Relaxed crystal structures

YBiO3 (R-3), relaxed in r2SCAN:
{"group": "R-3", "cell": {"a": 5.763, "c": 18.064}, "sites": [["Y", "6c", 0, 0, 0.1613], ["Bi", "6c", 0, 0, 0.3817], ["O", "18f", 0.324, -0.0087, 0.2324]]}

Y2Te2O7 (P2/c), relaxed in r2SCAN:
{"group": "P2/c", "cell": {"a": 10.494, "b": 5.558, "c": 5.648, "beta": 91.67}, "sites": [["Y", "4g", 0.1044, 0.2438, 0.0104], ["Te", "4g", 0.3638, 0.265, 0.4824], ["O", "2e", 0, 0.4948, 0.25], ["O", "2e", 0, 0.9878, 0.25], ["O", "2f", 0.5, 0.3034, 0.25], ["O", "4g", 0.2538, 0.0636, 0.3121], ["O", "4g", 0.2816, 0.4558, 0.8842]]}

Y3BiO6 (R-3), relaxed in r2SCAN:
{"group": "R-3", "cell": {"a": 5.895, "c": 29.779}, "sites": [["Bi", "6c", 0, 0, 0.3201], ["Y", "6c", 0, 0, 0.0704], ["Y", "6c", 0, 0, 0.4297], ["Y", "6c", 0, 0, 0.1791], ["O", "18f", 0.6254, 0.71, 0.0399], ["O", "18f", 0.7078, 0.0044, 0.1248]]}

Y2BiScO6 (R-3), relaxed in r2SCAN:
{"group": "R-3", "cell": {"a": 5.749, "c": 29.562}, "sites": [["Bi", "6c", 0, 0, 0.3185], ["Sc", "6c", 0, 0, 0.0717], ["Y", "6c", 0, 0, 0.4287], ["Y", "6c", 0, 0, 0.1786], ["O", "18f", 0.6439, 0.7251, 0.0407], ["O", "18f", 0.7159, 0.0089, 0.1232]]}

Y3BiO6 (P-1), relaxed in r2SCAN:
{"group": "P-1", "cell": {"a": 6.261, "b": 6.692, "c": 9.338, "alpha": 77.77, "beta": 86.4, "gamma": 122.7}, "sites": [["Y", "2i", 0.6051, 0.9277, 0.1763], ["Y", "2i", 0.9302, 0.5837, 0.1672], ["Y", "2i", 0.2808, 0.2365, 0.1459], ["Bi", "2i", 0.1449, 0.8293, 0.4704], ["O", "2i", 0.2915, 0.9493, 0.0773], ["O", "2i", 0.6144, 0.6247, 0.1104], ["O", "2i", 0.9844, 0.3089, 0.1063], ["O", "2i", 0.9259, 0.8765, 0.315], ["O", "2i", 0.1842, 0.6092, 0.3528], ["O", "2i", 0.5154, 0.1545, 0.3097]]}

YSbO3 (P21/c), relaxed in r2SCAN:
{"group": "P2_1/c", "cell": {"a": 11.149, "b": 5.575, "c": 5.396, "beta": 90.23}, "sites": [["Y", "4e", 0.0976, -0.0291, 0.7557], ["Sb", "4e", 0.3479, 0.4565, 0.7422], ["O", "4e", 0.0178, 0.2549, 0.0009], ["O", "4e", 0.2899, 0.3466, 1.0754], ["O", "4e", 0.2161, 0.6342, 0.6251]]}

Y2ZnGa2O7 (Pnnm), relaxed in r2SCAN:
{"group": "Pnnm", "cell": {"a": 6.025, "b": 28.158, "c": 3.472}, "sites": [["Y", "4g", 0.3269, 0.1538, 0], ["Y", "4g", 0.3275, 0.361, 0], ["Ga", "4g", -0.0084, 0.2496, 0], ["Ga", "4g", 0.6586, 0.0399, 0], ["Zn", "4g", 0.668, 0.4568, 0], ["O", "4g", 0.3237, 0.2424, 0], ["O", "4g", 0.0194, 0.3163, 0], ["O", "4g", 0.9717, 0.1827, 0], ["O", "4g", 0.6435, 0.1063, 0], ["O", "4g", 0.6752, 0.3874, 0], ["O", "4g", 0.3364, 0.0296, 0], ["O", "4g", 0.3202, 0.4617, 0]]}

YPaO4 (C2/m), relaxed in HSEsol:
{"group": "C2/m", "cell": {"a": 6.505, "b": 11.276, "c": 12.467, "beta": 99.96}, "sites": [["Y", "4i", 0.8795, 0, 0.1273], ["Pa", "8j", 0.8736, 0.3341, 0.1274], ["Pa", "4i", 0.6356, 0, 0.3786], ["Y", "8j", 0.6223, 0.3341, 0.3774], ["O", "4i", 0.929, 0, 0.3103], ["O", "8j", 0.936, 0.3381, 0.3038], ["O", "4i", 0.8033, 0, 0.9334], ["O", "8j", 0.8163, 0.3313, 0.9403], ["O", "4i", 0.6769, 0, 0.5621], ["O", "8j", 0.6954, 0.3382, 0.5643], ["O", "4i", 0.5579, 0, 0.1833], ["O", "8j", 0.562, 0.3273, 0.1804]]}

YPaO4 (R-3m), relaxed in r2SCAN:
{"group": "R-3m", "cell": {"a": 3.856, "c": 37.033}, "sites": [["Pa", "6c", 0, 0, 0.3765], ["Y", "6c", 0, 0, 0.129], ["O", "6c", 0, 0, 0.4309], ["O", "6c", 0, 0, 0.3131], ["O", "6c", 0, 0, 0.1894], ["O", "6c", 0, 0, 0.0567]]}

YPaO4 (R-3m), relaxed in HSEsol:
{"group": "R-3m", "cell": {"a": 3.816, "c": 36.62}, "sites": [["Pa", "6c", 0, 0, 0.3765], ["Y", "6c", 0, 0, 0.129], ["O", "6c", 0, 0, 0.4308], ["O", "6c", 0, 0, 0.3132], ["O", "6c", 0, 0, 0.1895], ["O", "6c", 0, 0, 0.0565]]}

YPaO4 (C2/m), relaxed in r2SCAN:
{"group": "C2/m", "cell": {"a": 6.576, "b": 11.399, "c": 12.604, "beta": 99.97}, "sites": [["Y", "4i", 0.8795, 0, 0.1274], ["Pa", "8j", 0.8736, 0.3342, 0.1274], ["Pa", "4i", 0.6358, 0, 0.3786], ["Y", "8j", 0.6223, 0.334, 0.3775], ["O", "4i", 0.9294, 0, 0.3103], ["O", "8j", 0.9359, 0.3379, 0.304], ["O", "4i", 0.8037, 0, 0.9334], ["O", "8j", 0.8161, 0.3314, 0.9402], ["O", "4i", 0.6772, 0, 0.5622], ["O", "8j", 0.6952, 0.3381, 0.5642], ["O", "4i", 0.558, 0, 0.1832], ["O", "8j", 0.5619, 0.3274, 0.1807]]}
